Relaxed structures: Pm-3m ThTe(100) on Cmc21 SrBi2Ta2O9(100)

2 cells of ThTe(100) on 1 of SrBi2Ta2O9(100), with [01-1] along [001]; the film is strained by +1.6% and +1.3% in the plane and −0.9% along its normal. The learned potential PET-MAD placed the film on the substrate, for up to three pairs of terminations. DFT then relaxed up to 6 Å on each side of the interface, with the rest of the substrate held and the rest of the film rigid, and the same atoms of each slab alone.

The interface (8 Bi, 36 O, 4 Sr, 8 Ta, 6 Te and 6 Th atoms), relaxed in r2SCAN+rVV10:
68
Lattice="5.518 0 0 0 5.5331 0 0 0 50.4" pbc="T T F"
O 1.394 0.342 7.483
O 4.155 5.213 7.483
Bi 5.297 0.95 8.592
Bi 2.537 4.596 8.58
O 2.872 0.779 9.893
O 0.115 4.758 9.893
O 4.294 2.709 11.632
O 1.533 2.82 11.638
Ta 2.834 1.353 11.694
Ta 0.074 4.178 11.693
O 1.445 0.042 12.153
O 4.205 5.49 12.154
Sr 0.034 1.392 13.77
O 2.891 1.611 13.77
O 0.132 3.922 13.77
Sr 2.792 4.141 13.77
O 1.41 0.084 15.483
O 4.169 5.449 15.483
Ta 2.833 1.373 15.872
O 4.364 2.648 15.871
O 1.605 2.885 15.871
Ta 0.073 4.16 15.872
O 2.911 1.032 17.72
O 0.152 4.501 17.72
Bi 5.305 1.216 18.715
Bi 2.546 4.317 18.715
O 4.055 2.712 19.926
O 1.296 2.821 19.926
O 1.296 0.055 19.991
O 4.055 5.478 19.991
Bi 2.546 1.55 21.203
Bi 5.305 3.983 21.203
O 0.152 1.734 22.197
O 2.911 3.799 22.197
O 1.605 0.118 24.047
Ta 0.073 1.393 24.046
Ta 2.833 4.14 24.046
O 4.364 5.415 24.047
O 4.169 2.682 24.435
O 1.41 2.851 24.435
O 0.132 1.156 26.148
Sr 2.792 1.375 26.148
Sr 0.034 4.158 26.148
O 2.891 4.378 26.148
O 1.459 2.78 27.944
O 4.218 2.754 27.946
O 1.487 0.012 28.091
O 4.245 5.522 28.094
Ta 0.082 1.381 28.244
Ta 2.84 4.154 28.246
O 0.103 1.256 30.142
O 2.854 4.277 30.144
Bi 2.851 1.057 30.884
Bi 0.091 4.484 30.885
O 1.475 2.762 32.174
O 4.233 2.762 32.173
Th 2.853 4.19 33.048
Th 0.096 1.343 33.059
Te 2.854 1.37 35.19
Te 0.095 4.159 35.19
Th 0.095 1.378 37.035
Th 2.854 4.152 37.036
Te 2.854 1.382 38.916
Te 0.095 4.149 38.916
Th 0.092 1.368 40.949
Th 2.851 4.134 40.949
Te 2.849 1.372 42.641
Te 0.09 4.138 42.641

The strained slab of Pm-3m ThTe(100) alone (6 Te and 6 Th atoms), relaxed in r2SCAN+rVV10:
12
Lattice="5.518 0 0 0 5.5331 0 0 0 22.4" pbc="T T F"
Th 0.107 1.383 6.489
Th 2.866 4.15 6.489
Te 2.866 1.383 8.249
Te 0.107 4.15 8.249
Th 0.107 1.384 10.166
Th 2.866 4.15 10.166
Te 2.865 1.384 12.066
Te 0.106 4.151 12.066
Th 0.103 1.37 14.1
Th 2.862 4.136 14.1
Te 2.86 1.374 15.792
Te 0.101 4.14 15.792
